Relaxed structures from a DFT study of In on Rh's site in Rh (Fm-3m)

They can include metastable forms and reference structures, such as a clean host or a free molecule. Learned potentials proposed many of the starting structures, and made any amorphous part.

A periodic cell (InRh107), relaxed in PBEsol:
108
Lattice="0 0 11.3391 11.3391 0 0 0 11.3391 0" pbc="T T T"
Rh 1.888 0.003 1.885
Rh 5.633 0.003 1.92
Rh 9.481 0.003 1.92
Rh 0.002 1.897 1.89
Rh 3.773 1.897 1.89
Rh 7.557 1.927 1.92
Rh 1.888 3.785 1.889
Rh 5.663 3.787 1.89
Rh 9.451 3.787 1.89
Rh -0.001 5.673 1.889
Rh 3.776 5.673 1.889
Rh 7.557 5.673 1.885
Rh 1.888 7.561 1.889
Rh 5.663 7.559 1.89
Rh 9.451 7.559 1.89
Rh 0.002 9.448 1.89
Rh 3.773 9.448 1.89
Rh 7.557 9.419 1.92
Rh 0.013 0.003 3.792
Rh 3.762 0.003 3.792
Rh 7.557 0.003 3.771
Rh 1.888 1.896 3.778
Rh 5.663 1.897 3.78
Rh 9.451 1.897 3.78
Rh 0 3.785 3.778
Rh 3.776 3.785 3.778
Rh 7.557 3.799 3.792
Rh 1.888 5.673 3.778
Rh 5.664 5.673 3.777
Rh 9.45 5.673 3.777
Rh 7.557 7.547 3.792
Rh 0 7.561 3.778
Rh 3.776 7.561 3.778
Rh 1.888 9.449 3.778
Rh 5.663 9.448 3.78
Rh 9.451 9.448 3.78
Rh 1.888 0.003 5.666
Rh 5.668 0.003 5.666
Rh 9.446 0.003 5.666
Rh -0.001 1.897 5.666
Rh 3.776 1.896 5.666
Rh 7.557 1.892 5.666
Rh 1.888 3.785 5.666
Rh 5.664 3.784 5.666
Rh 9.45 3.785 5.666
Rh 0 5.673 5.666
Rh 3.776 5.673 5.666
Rh 7.557 5.673 5.666
Rh 1.888 7.561 5.666
Rh 5.664 7.561 5.666
Rh 9.45 7.561 5.666
Rh -0.001 9.449 5.666
Rh 3.776 9.449 5.666
Rh 7.557 9.454 5.666
Rh 0.014 0.003 7.54
Rh 3.762 0.003 7.54
Rh 7.557 3.799 7.54
Rh 7.557 7.547 7.54
Rh 7.557 0.003 7.561
Rh 1.888 1.896 7.554
Rh 5.663 1.897 7.552
Rh 9.451 1.897 7.552
Rh 0 3.785 7.554
Rh 3.776 3.785 7.554
Rh 1.888 5.673 7.554
Rh 5.664 5.673 7.554
Rh 9.45 5.673 7.554
Rh 0 7.561 7.554
Rh 3.776 7.561 7.554
Rh 1.888 9.449 7.554
Rh 5.663 9.448 7.552
Rh 9.451 9.448 7.552
Rh 1.888 0.003 9.446
Rh 5.633 0.003 9.411
Rh 9.481 0.003 9.411
Rh 0.002 1.897 9.441
Rh 3.773 1.897 9.441
Rh 7.557 1.927 9.412
Rh 1.888 3.784 9.442
Rh 5.663 3.787 9.441
Rh 9.451 3.787 9.441
Rh -0.001 5.673 9.442
Rh 3.776 5.673 9.442
Rh 7.557 5.673 9.447
Rh 1.888 7.561 9.442
Rh 5.663 7.559 9.441
Rh 9.451 7.559 9.441
Rh 0.002 9.448 9.441
Rh 3.773 9.448 9.441
Rh 7.557 9.419 9.411
Rh 3.783 0.003 11.335
In 7.557 0.003 11.335
Rh 11.332 0.003 11.335
Rh 1.888 1.892 11.335
Rh 5.633 1.927 11.335
Rh 9.481 1.927 11.336
Rh 0.014 3.799 11.335
Rh 3.762 3.799 11.335
Rh 7.557 3.778 11.335
Rh 1.888 5.673 11.335
Rh 5.668 5.673 11.335
Rh 9.446 5.673 11.335
Rh 0.014 7.547 11.335
Rh 3.762 7.547 11.335
Rh 7.557 7.568 11.335
Rh 5.633 9.419 11.335
Rh 9.481 9.419 11.335
Rh 1.888 9.454 11.335
